Relaxed structures from a DFT study of N on O's site next to a vacancy of O in Al2O3 (R-3c)

They can include metastable forms, forms that only their symmetry keeps from distorting, and reference structures, such as a clean host or a free molecule. Many lattices were held, and may come from another functional. Learned potentials proposed many of the starting structures, and made any amorphous part.

A supercell with the defect (76 Al, 1 N and 112 O atoms, net moment 1 μB), relaxed in HSE06:
189
Lattice="4.7596 10.9917 -4.3321 7.1393 -9.6178 -4.3321 -11.8989 -1.374 -4.3321" pbc="T T T"
Al -0.001 -0.002 -11.075
Al -0.001 -2.748 -10.588
Al -2.383 1.371 -10.591
Al 2.383 1.372 -10.594
O -0.726 -1.262 -9.755
O -3.306 0.001 -9.752
O -0.724 1.265 -9.759
O -3.11 -5.384 -9.748
O -0.923 -4.121 -9.746
O -3.106 -2.86 -9.748
O 1.652 -2.858 -9.748
O 4.03 -1.26 -9.748
O 1.459 0.003 -9.745
O 6.213 0 -9.744
O 4.028 1.262 -9.747
O -3.107 2.859 -9.742
O 1.651 2.857 -9.749
O -0.925 4.117 -9.74
O -3.107 5.382 -9.745
Al -4.758 -5.498 -8.907
Al -0.004 -5.496 -8.903
Al -2.376 -1.37 -8.893
Al 2.382 -1.376 -8.906
Al 7.139 -1.371 -8.905
Al -4.773 2.748 -8.912
Al -0.001 2.741 -8.929
Al 4.756 2.745 -8.904
Al -2.376 6.869 -8.905
Al -4.761 -8.246 -8.427
Al -2.38 -4.113 -8.419
Al 2.382 -4.123 -8.422
Al -4.771 -0.009 -8.435
Al 0.007 -0.004 -8.432
Al 4.76 -0.002 -8.427
Al 9.518 -0.001 -8.424
Al -2.385 4.117 -8.415
Al 2.384 4.126 -8.432
Al -4.757 8.244 -8.42
O -3.836 -9.619 -7.584
O -6.411 -8.355 -7.581
O -1.65 -8.356 -7.584
O -4.034 -6.761 -7.584
O 0.721 -6.752 -7.576
O -6.216 -5.501 -7.581
O -1.461 -5.492 -7.579
O 3.305 -5.495 -7.573
O -4.033 -4.236 -7.584
O 0.729 -4.233 -7.579
O 5.493 -4.245 -7.584
O -6.408 -2.636 -7.583
O -1.647 -2.629 -7.576
O 3.113 -2.638 -7.581
O 7.868 -2.636 -7.581
O -3.838 -1.375 -7.603
O 0.931 -1.376 -7.584
O 5.682 -1.378 -7.583
O 10.442 -1.374 -7.581
O -6.417 -0.111 -7.585
O -1.622 -0.096 -7.613
O 3.109 -0.114 -7.579
O 7.866 -0.112 -7.582
O -4.076 1.507 -7.623
O 0.725 1.488 -7.569
O 5.481 1.484 -7.581
O 10.247 1.487 -7.584
O -1.458 2.716 -7.552
O 3.295 2.748 -7.582
O 8.06 2.749 -7.58
O -6.23 2.759 -7.581
O -4.037 4.017 -7.583
O 0.725 4.02 -7.594
O 5.481 4.011 -7.578
O -6.412 5.61 -7.58
O -1.651 5.602 -7.578
O 3.107 5.61 -7.582
O -3.835 6.871 -7.581
O 0.924 6.875 -7.582
O -6.408 8.133 -7.583
O -1.65 8.128 -7.581
O -4.031 9.73 -7.582
Al -2.48 1.335 -6.78
Al -7.141 -6.872 -6.736
Al -2.38 -6.87 -6.745
Al 2.363 -6.855 -6.719
Al 4.764 -2.751 -6.739
Al -4.747 -2.74 -6.742
Al 0.002 -2.746 -6.742
Al 9.519 -2.745 -6.735
Al -7.139 1.38 -6.736
Al 2.384 1.368 -6.738
Al 7.135 1.374 -6.743
Al -4.759 5.501 -6.737
Al 0 5.517 -6.741
Al 4.757 5.495 -6.736
Al -2.376 9.62 -6.744
Al 2.368 -9.614 -6.267
Al -4.762 -5.492 -6.258
Al -0.006 -5.494 -6.258
Al 4.755 -5.497 -6.258
Al -7.133 -1.372 -6.257
Al 2.383 -1.383 -6.261
Al 7.141 -1.373 -6.257
Al -9.521 2.749 -6.256
Al 4.754 2.749 -6.26
Al -4.762 2.76 -6.253
Al 0.036 2.801 -6.311
Al -2.382 6.874 -6.257
Al 2.382 6.874 -6.259
Al 7.141 6.868 -6.254
Al -2.369 -1.34 -6.218
O 4.032 -9.728 -5.417
O 1.643 -8.129 -5.399
O 6.412 -8.128 -5.411
O -0.926 -6.87 -5.415
O 3.839 -6.865 -5.41
O -3.11 -5.612 -5.417
O 1.647 -5.606 -5.41
O 6.408 -5.612 -5.426
O -5.489 -4.013 -5.415
O -0.728 -4.013 -5.412
O 4.036 -4.011 -5.414
O -3.302 -2.76 -5.42
O 1.469 -2.758 -5.413
O 6.218 -2.75 -5.417
O -8.06 -2.747 -5.415
O -10.245 -1.484 -5.415
O -5.486 -1.49 -5.42
O -0.687 -1.495 -5.411
O 4.031 -1.489 -5.415
O -7.867 0.112 -5.419
O 1.647 0.107 -5.412
O 6.403 0.111 -5.422
N -3.008 0.175 -5.406
O -10.444 1.37 -5.422
O -5.69 1.389 -5.416
O 3.83 1.372 -5.416
O -7.874 2.638 -5.414
O 1.648 2.639 -5.421
O 6.4 2.635 -5.427
O -3.087 2.683 -5.429
O -5.489 4.24 -5.41
O -0.717 4.231 -5.42
O 4.026 4.235 -5.416
O -3.301 5.505 -5.412
O 1.458 5.498 -5.419
O 6.213 5.497 -5.416
O -0.728 6.757 -5.415
O 4.031 6.758 -5.415
O 1.653 8.355 -5.413
O 6.415 8.355 -5.411
O 3.838 9.614 -5.409
Al 4.755 -8.243 -4.571
Al -2.384 -4.12 -4.577
Al 2.388 -4.125 -4.569
Al -9.514 0.004 -4.573
Al -4.706 0.007 -4.622
Al 4.757 -0.004 -4.572
Al -2.373 4.125 -4.58
Al 2.381 4.127 -4.569
Al 4.761 8.242 -4.569
Al 0.038 -0.066 -4.51
Al 2.374 -6.873 -4.084
Al 0.006 -2.771 -4.092
Al -4.757 -2.736 -4.096
Al 4.764 -2.749 -4.089
Al -7.127 1.368 -4.09
Al 2.387 1.377 -4.093
Al 0.006 5.498 -4.091
Al 4.755 5.5 -4.089
Al -2.475 1.344 -4.047
O -6.219 -0.005 -3.251
O 3.301 -0.002 -3.25
O 0.73 1.259 -3.266
O -1.643 2.826 -3.285
O 3.107 2.862 -3.252
O 0.922 4.12 -3.253
O 3.108 -5.387 -3.246
O 0.926 -4.128 -3.245
O -1.647 -2.857 -3.25
O 3.114 -2.864 -3.245
O -4.033 -1.263 -3.234
O 0.739 -1.282 -3.234
O -1.419 0.016 -3.225
O -4.071 1.283 -3.199
O 3.103 5.387 -3.25
Al -2.382 -1.372 -2.41
Al 2.392 -1.379 -2.399
Al -0.003 2.743 -2.416
Al -0.001 -0.001 -1.895
